FrCs2I3F6 (C2/m)

FrCs2I3F6 was built from FrICl2 (R-3m; itself a constructed crystal) by replacing 66.7% of the Fr by Cs in an ordered pattern, then replacing Cl by F.

Our DFT code relaxed the cell in r2SCAN, with our DFT code's soft PAW datasets, plane waves to 500 eV, Gaussian smearing of 0.02 eV. That geometry also served for the hybrid HSE06 (our DFT code). A copy was also relaxed with PBEsol (our DFT code).

Computing times, on virtual CPUs of a shared Intel Xeon server
Method | k-points | One run
r2SCAN (our DFT code) | 4×3×4 | 2.3 min on 2 CPUs
PBEsol (our DFT code) | 4×3×4 | 1.8 min on 2 CPUs
r2SCAN+D4 (our DFT code) | 4×3×4 | 2.8 min on 1 CPU
HLE17 (VASP) | 4×3×4 | not given
HSE06 (our DFT code) | 2×2×2 | 3.6 min on 1 CPU
DD-RSH-CAM (VASP) | 2×2×2 | not given
One run is the wall time to compute the 12-atom cell from scratch, at fixed geometry with those k-points, plus any analysis of its bands, orbitals and charges, which differs between methods. One run of DD-RSH-CAM (VASP) leaves out the run for its permittivity.

Spin-orbit coupling is left out of the properties listed below, though the crystal holds I. The formation energy's elemental references include the I2 molecule.

The crystal is monoclinic (C2/m). Its primitive cell in POSCAR format:
FrCs2I3F6
1.0
-3.0523 5.2867 0
6.0997 3.5217 -3.438
0.0052 -3.5215 -6.8681
F I Fr Cs
6 3 1 2
Direct
0.8014 0.9001 0.6027
0.1361 0.5656 0.2721
0.4685 0.2392 0.9369
0.5315 0.7608 0.0631
0.8639 0.4344 0.7279
0.1986 0.0999 0.3973
0.6666 0.8304 0.3332
0 0.5 0
0.3334 0.1696 0.6668
0 0 0
0.3335 0.6669 0.6671
0.6665 0.3331 0.3329

At 0 K, r2SCAN finds a vibration that is very soft or unstable.

Band gap (eV): r2SCAN gives 3.06, HSE06 gives 4.02, PBEsol gives 2.51
Formation energy (eV/atom): r2SCAN gives −2.033, PBEsol gives −1.925
Volume per atom (Å³): r2SCAN gives 27.68, PBEsol gives 26.84
Harmonic-mean electron mass (m_e): r2SCAN gives 0.965

In r2SCAN the gap is indirect; the valence edge is mainly I p and F p; the conduction edge is mainly I p and F p. The hybrid DD-RSH-CAM in the program VASP disagrees on the band gap, giving 6.20 eV. The machine-learned potential PET-MAD-S 1.6 has no result, as it relaxes the crystal to another structure.